Relaxed point defects in Sc7Ir8Na15O30 (C2/m)

Each is one defect in a periodic cell, named by the atoms that it adds and removes. Nearby atoms may have rearranged, and its site needn't be the most stable one. Unless it was free, the lattice is the bulk crystal's, which may come from another functional.

One interstitial O atom (Ir16Na30O61Sc14, charge -2), loosely relaxed in r2SCAN:
121
Lattice="0 9.3761 0 8.2007 4.6881 0.1001 4.0912 0 -17.3973" pbc="T T T"
O 5.457 1.548 -17.106
O 5.457 7.827 -17.106
Na 7.181 2.949 -16.629
Na 7.195 6.459 -16.642
Na 7.147 9.381 -16.41
O 9.282 4.676 -15.954
O 8.896 7.758 -15.813
O 8.891 10.995 -15.818
O 6.923 4.716 -15.62
Ir 10.416 6.283 -15.615
Ir 10.423 12.458 -15.615
Sc 10.247 9.38 -15.477
O 11.751 7.916 -15.26
O 11.764 10.824 -15.259
O 11.774 4.684 -15.248
Na 5.152 1.625 -14.732
Na 5.097 4.676 -14.654
Na 5.157 7.742 -14.735
Sc 8.043 4.693 -14.171
O 6.839 9.376 -14.073
O 6.803 2.918 -13.906
O 6.805 6.465 -13.889
Ir 8.284 7.831 -13.779
Ir 8.281 10.926 -13.784
O 9.69 6.279 -13.654
O 9.692 12.472 -13.656
O 9.736 9.38 -13.484
Na 3.12 3.091 -13.026
Na 11.244 4.688 -12.974
Na 3.125 6.286 -13.026
O 4.84 4.693 -12.396
O 4.723 1.565 -12.287
O 4.721 7.814 -12.281
Sc 6.164 9.375 -12.095
Ir 6.178 3.098 -12.014
Ir 6.18 6.285 -12.004
O 7.528 4.69 -11.845
O 7.595 7.839 -11.76
O 7.591 10.92 -11.766
Na 9.211 6.242 -11.34
Na 9.211 12.512 -11.343
Na 9.24 9.378 -11.246
O 2.7 9.379 -10.752
O 2.667 3.166 -10.715
O 2.667 6.211 -10.715
Sc 4.161 4.687 -10.433
Ir 4.03 1.58 -10.321
Ir 4.028 7.799 -10.318
O 5.464 3.094 -9.989
O 5.456 6.285 -9.982
O 5.393 9.377 -10.037
Na 7.198 4.689 -9.532
Na 7.145 7.775 -9.482
Na 7.147 10.979 -9.484
O 8.864 6.241 -8.959
O 8.864 12.51 -8.958
O 8.811 9.376 -8.836
Sc 2.046 6.265 -8.703
Sc 2.079 9.376 -8.73
Sc 10.246 7.799 -8.602
O 3.439 4.688 -8.401
O 3.429 1.566 -8.273
O 3.429 7.812 -8.269
Na 5.139 3.096 -7.769
Na 5.139 6.279 -7.766
Na 5.102 9.376 -7.738
O 6.88 4.687 -7.206
O 6.787 7.78 -7.162
O 6.786 10.973 -7.163
Ir 8.244 6.268 -6.925
Ir 8.244 12.484 -6.926
Sc 8.159 9.377 -6.83
O 9.581 4.687 -6.582
O 9.612 7.854 -6.553
O 9.613 10.898 -6.553
Na 3.079 4.688 -6.09
Na 3.057 1.589 -6.029
Na 3.058 7.786 -6.028
O 4.738 3.108 -5.487
O 4.739 6.265 -5.489
O 4.759 9.376 -5.418
Sc 6.133 4.686 -5.188
Ir 6.139 7.812 -5.164
Ir 6.139 10.939 -5.164
O 7.557 6.26 -4.933
O 7.558 12.491 -4.932
O 7.489 9.376 -4.807
Na 9.197 4.687 -4.272
Na 9.197 7.775 -4.286
Na 9.198 10.975 -4.285
O 2.727 4.686 -3.866
O 2.647 1.579 -3.741
O 2.649 7.794 -3.74
Ir 4.069 3.122 -3.481
Ir 4.069 6.251 -3.482
Sc 4.028 9.377 -3.378
O 5.452 4.686 -3.175
O 5.463 7.802 -3.164
O 5.465 10.95 -3.165
Na 7.137 6.274 -2.585
Na 7.12 9.374 -2.55
Na 7.14 12.475 -2.583
O 0.58 3.106 -2.15
O 0.583 6.262 -2.148
O 0.629 9.375 -2.064
Sc 2.004 4.682 -1.847
Ir 1.97 1.574 -1.729
Ir 1.97 7.799 -1.73
O 3.425 3.086 -1.505
O 3.424 6.285 -1.508
O 3.361 9.374 -1.366
Na 5.065 4.684 -0.817
Na 5.085 7.781 -0.789
Na 5.084 10.971 -0.785
O 6.779 6.239 -0.323
O 6.786 12.502 -0.322
O 6.683 9.374 -0.186
O 1.205 4.678 -0.05
Sc 8.142 4.685 0.096
Sc 8.138 7.808 0.076
Sc 8.147 10.935 0.077

One interstitial O atom (Ir16Na30O61Sc14, charge -1, atomic moments summing to 1 μB), loosely relaxed in r2SCAN:
121
Lattice="0 9.3761 0 8.2007 4.6881 0.1001 4.0912 0 -17.3973" pbc="T T T"
O 5.476 1.551 -17.086
O 5.479 7.819 -17.086
Na 7.186 3.027 -16.611
Na 7.201 6.369 -16.625
Na 7.154 9.378 -16.443
O 9.196 4.675 -15.947
O 8.867 7.79 -15.799
O 8.865 10.96 -15.801
Ir 10.368 6.285 -15.615
Ir 10.374 12.455 -15.614
O 6.792 4.713 -15.452
Sc 10.275 9.377 -15.529
O 11.72 4.683 -15.266
O 11.734 7.883 -15.281
O 11.744 10.856 -15.282
Na 5.145 7.749 -14.753
Na 5.139 1.609 -14.75
Na 4.959 4.677 -14.6
Sc 8.029 4.694 -14.127
O 6.797 9.378 -14.066
O 6.879 2.806 -13.91
O 6.882 6.583 -13.895
Ir 8.295 7.927 -13.768
Ir 8.293 10.832 -13.772
O 9.636 6.356 -13.645
O 9.638 12.396 -13.647
O 9.834 9.382 -13.485
Na 3.14 3.084 -13.018
Na 11.214 4.689 -12.981
Na 3.145 6.296 -13.019
O 4.869 4.695 -12.377
O 4.727 1.575 -12.31
O 4.727 7.808 -12.304
Ir 6.197 3.089 -12.038
Ir 6.198 6.298 -12.03
Sc 6.115 9.38 -12.044
O 7.543 4.692 -11.86
O 7.599 7.87 -11.765
O 7.596 10.895 -11.77
Na 9.213 6.258 -11.31
Na 9.214 12.5 -11.311
Na 9.247 9.382 -11.225
O 2.667 3.162 -10.719
O 2.667 6.219 -10.718
O 2.709 9.38 -10.739
Sc 4.131 4.688 -10.415
Ir 4.035 1.588 -10.332
Ir 4.033 7.793 -10.329
O 5.474 3.109 -10.035
O 5.469 6.271 -10.029
O 5.397 9.378 -10.027
Na 7.188 4.689 -9.532
Na 7.14 7.779 -9.472
Na 7.142 10.977 -9.474
O 8.853 6.244 -8.973
O 8.854 12.509 -8.972
O 8.808 9.377 -8.839
Sc 2.053 9.377 -8.712
Sc 10.226 7.8 -8.589
Sc 10.228 10.954 -8.59
O 3.441 4.689 -8.411
O 3.423 1.566 -8.297
O 3.422 7.812 -8.293
Na 5.139 3.095 -7.779
Na 5.139 6.281 -7.776
Na 5.091 9.377 -7.734
O 6.881 4.688 -7.211
O 6.784 7.777 -7.168
O 6.783 10.976 -7.169
Ir 8.241 6.269 -6.93
Ir 8.241 12.483 -6.93
Sc 8.147 9.378 -6.819
O 9.582 4.688 -6.578
O 9.61 7.855 -6.555
O 9.611 10.898 -6.555
Na 3.081 4.688 -6.094
Na 3.059 1.592 -6.03
Na 3.06 7.782 -6.029
O 4.738 3.106 -5.486
O 4.739 6.267 -5.488
O 4.759 9.376 -5.425
Sc 6.132 4.687 -5.192
Ir 6.14 7.81 -5.168
Ir 6.141 10.941 -5.168
O 7.559 6.261 -4.943
O 7.561 12.49 -4.942
O 7.49 9.376 -4.806
Na 9.201 4.687 -4.272
Na 9.201 7.772 -4.289
Na 9.202 10.977 -4.287
O 2.735 4.686 -3.877
O 2.652 1.578 -3.728
O 2.654 7.794 -3.727
Ir 4.075 3.12 -3.48
Ir 4.075 6.252 -3.481
Sc 4.047 9.377 -3.395
O 5.459 4.685 -3.179
O 5.472 7.799 -3.164
O 5.474 10.952 -3.164
Na 7.143 6.274 -2.592
Na 7.13 9.373 -2.556
Na 7.146 12.474 -2.59
O 0.586 3.108 -2.148
O 0.59 6.258 -2.146
O 0.637 9.374 -2.066
Sc 2.03 4.681 -1.873
Ir 1.981 1.575 -1.723
Ir 1.981 7.795 -1.724
O 3.436 3.086 -1.496
O 3.434 6.282 -1.5
O 3.366 9.373 -1.38
Na 5.107 4.682 -0.84
Na 5.091 7.776 -0.796
Na 5.091 10.973 -0.791
O 6.794 6.232 -0.296
O 6.801 12.506 -0.295
O 6.711 9.373 -0.19
O 1.253 4.677 -0.049
Sc 8.18 7.804 0.049
Sc 8.178 4.683 0.08
Sc 8.188 10.937 0.05

One interstitial Sc atom (Ir16Na30O60Sc15, charge +3), loosely relaxed in r2SCAN:
121
Lattice="0 9.3761 0 8.2007 4.6881 0.1001 4.0912 0 -17.3973" pbc="T T T"
O 5.558 1.566 -17.023
O 5.557 7.803 -17.022
O 5.565 4.685 -16.872
Na 7.296 3.062 -16.571
Na 7.293 6.304 -16.571
Na 7.213 9.371 -16.513
O 9.077 4.686 -15.925
O 8.896 7.763 -15.891
O 8.9 10.978 -15.891
Ir 10.378 6.273 -15.62
Sc 10.22 9.369 -15.631
Ir 10.375 12.475 -15.622
O 3.61 3.254 -15.279
O 11.701 4.685 -15.28
O 3.608 6.114 -15.281
Na 5.191 1.5 -14.791
Sc 5.14 4.684 -14.827
Na 5.196 7.871 -14.792
O 6.696 3.207 -14.279
O 6.687 6.155 -14.279
O 6.795 9.372 -14.167
Sc 8.215 4.687 -13.899
Ir 8.131 7.785 -13.933
Ir 8.136 10.954 -13.933
O 9.577 6.251 -13.661
O 9.574 12.495 -13.662
O 9.376 9.364 -13.635
Na 3.133 6.696 -13.154
Na 3.119 2.703 -13.142
Na 11.26 4.693 -12.955
O 4.758 4.685 -12.63
O 4.744 1.547 -12.417
O 4.75 7.835 -12.412
Ir 6.128 3.121 -12.199
Ir 6.125 6.253 -12.195
Na 10.839 9.399 -12.237
Sc 6.097 9.382 -12.097
O 7.491 4.687 -11.916
O 7.51 7.768 -11.914
O 7.517 10.984 -11.915
Na 9.193 6.277 -11.255
Na 9.194 12.476 -11.254
Na 8.884 9.366 -11.057
O 2.697 3.191 -10.79
O 2.705 6.202 -10.785
O 2.717 9.382 -10.742
Ir 4.059 1.58 -10.4
Ir 4.061 7.81 -10.397
Sc 4.233 4.689 -10.335
O 5.554 3.072 -10.203
O 5.551 6.312 -10.201
O 5.426 9.385 -10.083
Na 7.241 4.692 -9.53
Na 7.123 7.768 -9.429
Na 7.127 10.994 -9.43
O 8.872 6.261 -8.997
O 8.873 12.5 -8.994
O 8.835 9.38 -8.845
Sc 2.049 0.004 -8.686
Sc 10.243 7.793 -8.588
Sc 10.244 10.967 -8.592
O 3.534 4.691 -8.459
O 3.458 1.573 -8.38
O 3.458 7.812 -8.377
Na 5.174 3.072 -7.758
Na 5.174 6.311 -7.758
Na 5.116 9.379 -7.755
O 6.92 4.691 -7.224
O 6.827 7.775 -7.159
O 6.826 10.982 -7.16
Ir 8.289 6.271 -6.935
Ir 8.288 12.486 -6.934
Sc 8.182 9.381 -6.797
O 9.636 4.69 -6.572
O 9.668 7.857 -6.573
O 9.669 10.901 -6.575
Na 3.139 4.69 -6.084
Na 3.111 1.598 -6.033
Na 3.111 7.78 -6.034
O 4.807 9.377 -5.451
O 4.788 3.108 -5.44
O 4.787 6.268 -5.441
Sc 6.212 4.689 -5.199
Ir 6.196 7.809 -5.16
Ir 6.197 10.944 -5.16
O 7.629 6.274 -4.944
O 7.628 12.48 -4.943
O 7.549 9.376 -4.801
Na 1.069 3.09 -4.375
Na 1.069 6.287 -4.374
Na 1.081 9.376 -4.374
O 2.795 4.688 -3.846
O 2.719 1.585 -3.662
O 2.718 7.789 -3.661
Sc 4.158 9.374 -3.451
Ir 4.147 3.122 -3.446
Ir 4.147 6.253 -3.447
O 5.536 4.687 -3.177
O 5.549 7.788 -3.144
O 5.548 10.963 -3.145
Na 7.236 6.283 -2.613
Na 7.209 9.374 -2.561
Na 7.236 12.467 -2.613
O 0.711 9.375 -2.071
O 0.701 3.204 -2.023
O 0.701 6.168 -2.024
Sc 2.228 4.685 -1.896
Ir 2.053 1.582 -1.687
Ir 2.051 7.79 -1.687
O 3.513 3.081 -1.426
O 3.511 6.291 -1.426
O 3.395 9.374 -1.416
Na 5.247 4.687 -0.873
Na 5.164 7.774 -0.85
Na 5.166 10.973 -0.85
O 6.901 6.252 -0.242
O 6.901 12.494 -0.242
Sc 0.091 3.08 -0.064
Sc 0.089 6.287 -0.064
Sc 0.12 9.372 -0.059
O 6.857 9.371 -0.146

One interstitial Sc atom (Ir16Na30O60Sc15, charge +2, atomic moments summing to 1 μB), loosely relaxed in r2SCAN:
121
Lattice="0 9.3761 0 8.2007 4.6881 0.1001 4.0912 0 -17.3973" pbc="T T T"
Sc 4.143 3.083 -17.394
O 5.516 1.546 -17.029
O 5.528 7.822 -17.043
O 5.589 4.719 -16.936
Na 7.241 2.998 -16.575
Na 7.308 6.297 -16.595
Na 7.198 9.367 -16.519
O 8.851 4.435 -15.987
O 8.849 7.805 -15.918
O 8.897 10.922 -15.866
Ir 10.323 6.287 -15.684
Sc 10.257 9.307 -15.593
Ir 10.342 12.432 -15.63
O 11.638 4.675 -15.293
O 3.653 6.182 -15.287
O 3.789 3.443 -15.205
Na 5.17 1.548 -14.793
Sc 5.2 4.778 -14.823
Na 5.195 7.909 -14.804
O 6.752 6.214 -14.258
O 6.693 3.227 -14.217
O 6.786 9.401 -14.178
Sc 8.292 4.672 -14.007
Ir 8.149 7.816 -13.938
Ir 8.134 10.979 -13.921
O 9.579 6.272 -13.677
O 9.386 9.414 -13.622
O 9.605 12.472 -13.642
Na 3.162 2.675 -13.209
Na 3.076 0.002 -13.063
Na 3.169 6.675 -13.143
O 4.789 4.73 -12.609
O 4.754 1.546 -12.382
O 4.765 7.857 -12.393
Na 10.871 9.345 -12.257
Ir 6.131 3.148 -12.172
Ir 6.16 6.275 -12.192
Sc 6.142 9.393 -12.123
O 7.501 4.7 -11.951
O 7.552 7.795 -11.901
O 7.52 11.011 -11.881
Na 9.205 6.277 -11.286
Na 9.203 12.493 -11.269
Na 8.924 9.404 -11.053
O 2.714 3.184 -10.785
O 2.706 6.183 -10.792
O 2.726 9.377 -10.745
Ir 4.068 1.574 -10.384
Ir 4.067 7.8 -10.396
Sc 4.254 4.685 -10.348
O 5.556 3.068 -10.155
O 5.563 6.311 -10.193
O 5.427 9.373 -10.088
Na 7.253 4.689 -9.541
Na 7.143 7.767 -9.447
Na 7.138 10.99 -9.437
O 8.886 6.258 -8.998
O 8.886 12.497 -8.991
O 8.844 9.377 -8.842
Sc 2.06 3.104 -8.693
Sc 2.062 6.274 -8.696
Sc 2.064 9.378 -8.692
O 3.539 4.692 -8.457
O 3.464 1.569 -8.356
O 3.466 7.808 -8.366
Na 5.184 3.075 -7.762
Na 5.187 6.302 -7.766
Na 5.122 9.376 -7.754
O 6.929 4.688 -7.219
O 6.835 7.774 -7.168
O 6.831 10.976 -7.162
Ir 8.295 6.271 -6.937
Ir 8.292 12.479 -6.933
Sc 8.192 9.377 -6.801
O 9.637 4.686 -6.574
O 9.674 7.855 -6.57
O 9.675 10.896 -6.573
Na 3.137 4.687 -6.058
Na 3.11 1.596 -6.03
Na 3.112 7.778 -6.033
O 4.789 6.264 -5.455
O 4.79 3.105 -5.446
O 4.809 9.373 -5.447
Sc 6.203 4.687 -5.189
Ir 6.197 7.805 -5.167
Ir 6.197 10.941 -5.162
O 7.629 6.269 -4.949
O 7.626 12.478 -4.945
O 7.549 9.372 -4.802
Na 1.063 3.089 -4.357
Na 1.066 6.28 -4.363
Na 1.069 9.366 -4.365
O 2.778 4.68 -3.807
O 2.703 1.577 -3.669
O 2.714 7.781 -3.677
Ir 4.141 6.247 -3.451
Ir 4.137 3.112 -3.446
Sc 4.139 9.372 -3.442
O 5.526 4.677 -3.174
O 5.542 7.789 -3.16
O 5.541 10.951 -3.152
Na 7.226 6.286 -2.6
Na 7.203 9.366 -2.551
Na 7.216 12.459 -2.602
O 0.688 9.361 -2.053
O 0.68 3.193 -1.993
O 0.68 6.17 -2.03
Sc 2.184 4.676 -1.835
Ir 2.03 1.568 -1.685
Ir 2.037 7.785 -1.693
O 3.493 3.064 -1.442
O 3.503 6.286 -1.447
O 3.388 9.365 -1.423
Na 5.198 4.668 -0.855
Na 5.152 7.775 -0.848
Na 5.149 10.962 -0.826
O 6.869 6.264 -0.309
O 6.856 12.479 -0.261
Sc 0.067 6.294 -0.05
O 6.849 9.371 -0.133
Sc 0.034 9.38 -0.034

One interstitial Ir atom (Ir17Na30O60Sc14, charge +3), loosely relaxed in r2SCAN:
121
Lattice="0 9.3761 0 8.2007 4.6881 0.1001 4.0912 0 -17.3973" pbc="T T T"
Sc 4.13 3.051 -17.389
O 5.495 1.478 -17.183
O 5.517 4.662 -17.169
O 5.459 7.792 -17.012
Na 7.24 3.012 -16.749
Na 7.211 6.244 -16.556
Na 7.286 9.219 -16.598
O 8.963 4.682 -15.998
O 8.888 7.702 -15.864
O 8.773 10.832 -15.775
Ir 10.345 6.204 -15.629
Ir 10.21 12.388 -15.646
Sc 10.24 9.274 -15.501
O 11.557 4.525 -15.381
Na 5.28 9.956 -15.323
O 11.757 7.744 -15.156
O 11.622 10.851 -15.236
Na 5.176 4.816 -14.832
O 7.011 3.24 -14.656
Na 5.085 7.58 -14.679
O 6.849 6.265 -14.129
O 6.89 9.246 -14.138
Sc 8.301 4.759 -14.007
Ir 8.259 7.789 -13.861
Ir 8.049 10.971 -13.838
Ir 5.547 2.408 -13.711
O 9.692 6.233 -13.622
O 9.532 12.396 -13.639
O 9.434 9.492 -13.459
Na 3.052 6.25 -12.975
Na 11.171 13.875 -13.03
Na 11.114 7.829 -12.852
O 4.31 1.346 -12.533
O 4.761 7.78 -12.36
O 4.83 4.707 -12.261
Ir 6.188 6.277 -12.114
Sc 6.067 9.458 -12.126
O 7.525 4.673 -11.917
O 7.536 7.87 -11.888
O 7.57 11.001 -11.71
Ir 6.179 3.215 -11.595
Na 9.239 6.342 -11.257
Na 9.171 9.434 -11.154
Na 9.243 12.517 -11.215
O 2.712 3.227 -10.685
O 2.665 6.301 -10.678
O 2.799 9.519 -10.703
Ir 4.151 1.685 -10.454
Ir 4.074 7.872 -10.368
Sc 4.081 4.818 -10.315
O 5.531 6.362 -10.124
O 5.45 9.447 -10.103
O 5.438 3.187 -9.732
Na 7.157 7.858 -9.49
Na 7.214 4.827 -9.401
Na 7.151 10.998 -9.362
O 8.872 6.329 -8.95
O 8.849 12.594 -8.939
O 8.812 9.434 -8.808
Sc 2.039 0.063 -8.666
Sc 10.231 7.88 -8.548
Sc 10.208 11.035 -8.526
O 3.5 1.637 -8.447
O 3.428 4.79 -8.354
O 3.438 7.896 -8.337
Na 5.141 6.361 -7.761
Na 5.109 9.427 -7.762
Na 5.122 3.164 -7.626
O 6.903 4.756 -7.165
O 6.792 7.825 -7.131
O 6.802 11.031 -7.08
Ir 8.263 6.336 -6.901
Ir 8.249 12.539 -6.887
Sc 8.175 9.404 -6.791
O 9.608 4.751 -6.561
O 9.648 7.902 -6.528
O 9.607 10.955 -6.51
Na 3.091 1.628 -6.04
Na 3.088 4.75 -6.035
Na 3.075 7.815 -6.022
O 4.763 3.158 -5.454
O 4.747 6.296 -5.448
O 4.766 9.401 -5.445
Sc 6.176 4.749 -5.164
Ir 6.142 7.837 -5.145
Ir 6.137 10.976 -5.126
O 7.588 6.319 -4.916
O 7.565 12.507 -4.908
O 7.454 9.41 -4.792
Na 1.031 0.01 -4.385
Na 1.039 3.106 -4.346
Na 9.21 10.993 -4.231
O 2.699 1.591 -3.752
O 2.796 4.678 -3.78
O 2.661 7.774 -3.668
Ir 4.122 3.115 -3.473
Ir 4.106 6.258 -3.444
Sc 4.078 9.364 -3.44
O 5.493 4.693 -3.161
O 5.497 7.804 -3.141
O 5.49 10.931 -3.122
Na 7.184 6.298 -2.603
Na 7.156 12.431 -2.61
Na 7.138 9.347 -2.519
O 0.647 9.336 -2.133
O 0.622 3.145 -2.047
O 0.595 6.182 -2.042
Ir 2.003 1.549 -1.777
Sc 2.052 4.686 -1.787
Ir 1.98 7.761 -1.689
O 3.446 3.049 -1.531
O 3.449 6.273 -1.455
O 3.349 9.339 -1.446
Na 5.136 4.664 -0.89
Na 5.137 7.719 -0.831
Na 5.1 10.906 -0.825
O 6.821 6.204 -0.279
O 6.767 12.426 -0.276
O 6.773 9.306 -0.093
Sc 8.16 13.978 -0.09
Sc 8.183 10.898 0.094

One interstitial Ir atom (Ir17Na30O60Sc14, charge +1), loosely relaxed in r2SCAN:
121
Lattice="0 9.3761 0 8.2007 4.6881 0.1001 4.0912 0 -17.3973" pbc="T T T"
O 5.508 1.628 -17.188
O 5.517 4.728 -17.166
O 5.492 7.858 -17.035
Na 7.282 3.248 -16.623
Na 7.204 9.319 -16.552
Na 7.166 6.308 -16.501
O 8.946 4.746 -15.909
O 8.881 7.756 -15.869
O 8.761 11.014 -15.899
Ir 10.262 12.49 -15.66
Ir 10.312 6.3 -15.583
Sc 10.186 9.47 -15.577
O 11.589 4.671 -15.427
O 11.608 7.962 -15.359
O 11.659 10.932 -15.276
Na 5.797 1.709 -15.152
Na 5.131 4.667 -14.744
Na 5.108 7.805 -14.729
O 6.856 9.372 -14.187
O 6.862 3.174 -14.101
O 6.754 6.257 -14.141
Sc 8.207 4.737 -13.859
Ir 8.157 7.81 -13.882
Ir 8.198 10.935 -13.865
Ir 3.859 0.945 -13.847
O 9.576 12.442 -13.693
O 9.533 6.334 -13.629
O 9.526 9.366 -13.543
Na 3.1 6.14 -13.077
Na 11.152 7.967 -12.906
O 4.807 4.653 -12.444
Na 10.996 13.256 -12.391
O 4.662 1.667 -12.262
O 4.762 7.646 -12.26
Sc 6.134 9.285 -12.192
Ir 6.149 3.088 -12.106
Ir 6.184 6.192 -12.095
O 7.554 7.776 -11.859
O 7.521 10.886 -11.859
O 7.588 4.613 -11.84
Na 9.275 6.246 -11.252
Na 9.171 9.351 -11.207
Na 9.044 12.365 -11.133
O 2.669 3.147 -10.697
O 2.654 6.208 -10.737
O 2.716 9.323 -10.528
Sc 4.121 4.686 -10.416
Ir 4.038 1.56 -10.313
Ir 4.08 7.735 -10.276
O 5.488 3.067 -10.123
O 5.546 6.228 -10.093
O 5.414 9.348 -10.082
Na 7.178 4.682 -9.504
Na 7.134 7.774 -9.486
Na 7.092 10.907 -9.474
O 8.832 6.247 -8.958
O 8.814 12.473 -8.931
O 8.807 9.367 -8.844
Sc 10.218 7.794 -8.572
Sc 10.233 10.941 -8.568
Sc 10.165 4.676 -8.482
O 3.463 4.684 -8.426
O 3.412 1.543 -8.299
O 3.405 7.805 -8.267
Na 5.136 3.08 -7.792
Na 5.142 6.276 -7.766
Na 5.074 9.355 -7.753
O 6.877 4.691 -7.193
O 6.783 7.765 -7.164
O 6.781 10.98 -7.167
Ir 8.241 6.272 -6.906
Ir 8.234 12.479 -6.897
Sc 8.141 9.375 -6.817
O 9.57 4.686 -6.483
O 9.611 7.86 -6.547
O 9.607 10.892 -6.546
Na 3.086 4.691 -6.068
Na 3.072 1.613 -6.033
Na 3.061 7.769 -5.997
O 4.749 3.125 -5.472
O 4.761 9.38 -5.46
O 4.74 6.273 -5.436
Sc 6.152 4.696 -5.182
Ir 6.146 7.818 -5.162
Ir 6.141 10.952 -5.168
O 7.573 6.285 -4.922
O 7.563 12.487 -4.91
O 7.493 9.387 -4.811
Na 9.219 4.714 -4.265
Na 9.225 7.809 -4.275
Na 9.217 10.987 -4.269
O 2.693 1.622 -3.753
O 2.747 4.725 -3.817
O 2.66 7.822 -3.672
Ir 4.106 3.16 -3.474
Sc 4.101 9.415 -3.457
Ir 4.091 6.291 -3.436
O 5.483 4.73 -3.157
O 5.497 10.987 -3.161
O 5.498 7.832 -3.149
Na 7.169 6.334 -2.616
Na 7.151 9.422 -2.568
Na 7.164 12.487 -2.61
O 0.615 3.215 -2.083
O 0.62 6.249 -2.063
O 0.645 9.415 -2.141
Ir 2.002 1.625 -1.778
Sc 2.091 4.736 -1.826
Ir 1.987 7.834 -1.701
O 3.45 3.125 -1.48
O 3.442 6.344 -1.424
O 3.354 9.415 -1.442
Na 5.172 4.744 -0.864
Na 5.097 11.021 -0.85
Na 5.106 7.825 -0.848
O 6.829 12.565 -0.296
Sc 0.089 0.038 -0.156
O 6.806 6.291 -0.211
O 6.756 9.447 -0.205
Sc 8.196 7.884 0.048
Sc 8.204 10.999 0.066

One interstitial Ir atom (Ir17Na30O60Sc14, charge +2, atomic moments summing to 0.9 μB), loosely relaxed in r2SCAN:
121
Lattice="0 9.3761 0 8.2007 4.6881 0.1001 4.0912 0 -17.3973" pbc="T T T"
Sc 4.138 3.056 -17.392
O 5.493 1.48 -17.165
O 5.511 4.664 -17.156
O 5.458 7.799 -16.993
Na 7.236 3.015 -16.739
Na 7.295 9.221 -16.607
Na 7.208 6.239 -16.543
O 8.964 4.68 -15.993
O 8.888 7.702 -15.861
O 8.774 10.831 -15.774
Ir 10.343 6.203 -15.624
Ir 10.212 12.388 -15.642
Sc 10.241 9.275 -15.502
O 11.554 4.525 -15.378
Na 5.291 9.914 -15.328
O 11.621 10.848 -15.228
O 11.752 7.745 -15.147
Na 5.169 4.818 -14.81
O 7.016 3.242 -14.653
Na 5.081 7.567 -14.668
O 6.849 6.263 -14.13
O 6.896 9.239 -14.13
Sc 8.294 4.754 -13.991
Ir 8.263 7.784 -13.856
Ir 8.06 10.961 -13.834
Ir 5.531 2.398 -13.739
O 9.695 6.225 -13.618
O 9.535 12.394 -13.634
O 9.446 9.482 -13.454
Na 3.053 6.247 -12.97
Na 11.167 13.867 -13.03
Na 11.116 7.825 -12.849
O 4.306 1.334 -12.536
O 4.756 7.781 -12.359
O 4.823 4.709 -12.263
Ir 6.186 6.275 -12.112
Sc 6.061 9.466 -12.128
O 7.536 4.665 -11.929
O 7.534 7.87 -11.884
O 7.565 10.998 -11.711
Ir 6.154 3.201 -11.608
Na 9.236 6.333 -11.255
Na 9.171 9.431 -11.153
Na 9.237 12.514 -11.217
O 2.708 3.229 -10.687
O 2.665 6.301 -10.68
O 2.798 9.522 -10.701
Ir 4.151 1.691 -10.456
Ir 4.071 7.874 -10.367
Sc 4.081 4.814 -10.311
O 5.525 6.364 -10.121
O 5.448 9.449 -10.104
O 5.437 3.194 -9.728
Na 7.156 7.86 -9.49
Na 7.209 4.822 -9.409
Na 7.152 11 -9.369
O 8.871 6.328 -8.967
O 8.852 12.596 -8.959
O 8.816 9.436 -8.819
Sc 10.232 4.753 -8.558
O 3.498 1.639 -8.452
Sc 10.218 7.885 -8.543
Sc 10.202 11.033 -8.523
O 3.429 4.79 -8.354
O 3.437 7.897 -8.337
Na 5.143 6.362 -7.754
Na 5.114 9.429 -7.761
Na 5.13 3.157 -7.618
O 6.905 4.756 -7.166
O 6.801 7.82 -7.157
O 6.816 11.033 -7.124
Ir 8.273 6.334 -6.911
Ir 8.263 12.542 -6.902
Sc 8.155 9.413 -6.772
O 9.622 4.754 -6.553
O 9.654 7.903 -6.534
O 9.614 10.955 -6.515
Na 3.102 1.637 -6.032
Na 3.087 4.746 -6.026
Na 3.077 7.814 -6.012
O 4.775 9.395 -5.458
O 4.771 3.143 -5.437
O 4.742 6.297 -5.442
Sc 6.161 4.742 -5.155
Ir 6.154 7.829 -5.151
Ir 6.16 10.964 -5.143
O 7.598 6.309 -4.927
O 7.579 12.509 -4.925
O 7.504 9.391 -4.782
Na 1.033 0.013 -4.387
Na 1.038 3.113 -4.349
Na 9.212 10.988 -4.231
O 2.748 4.702 -3.791
O 2.689 1.593 -3.742
O 2.652 7.789 -3.655
Ir 4.102 3.129 -3.462
Sc 4.098 9.378 -3.454
Ir 4.095 6.271 -3.438
O 5.486 4.705 -3.154
O 5.503 7.807 -3.148
O 5.488 10.949 -3.145
Na 7.182 6.303 -2.609
Na 7.15 12.429 -2.619
Na 7.146 9.354 -2.536
O 0.635 9.338 -2.143
O 0.614 3.151 -2.04
O 0.592 6.187 -2.033
Ir 1.992 1.552 -1.768
Sc 2.073 4.683 -1.806
Ir 1.971 7.769 -1.68
O 3.437 3.05 -1.497
O 3.35 9.345 -1.452
O 3.44 6.285 -1.431
Na 5.13 4.668 -0.891
Na 5.139 7.721 -0.839
Na 5.098 10.917 -0.841
O 6.821 6.206 -0.274
O 6.768 12.429 -0.27
O 6.772 9.31 -0.091
Sc 8.166 13.982 -0.1
Sc 8.194 10.896 0.091
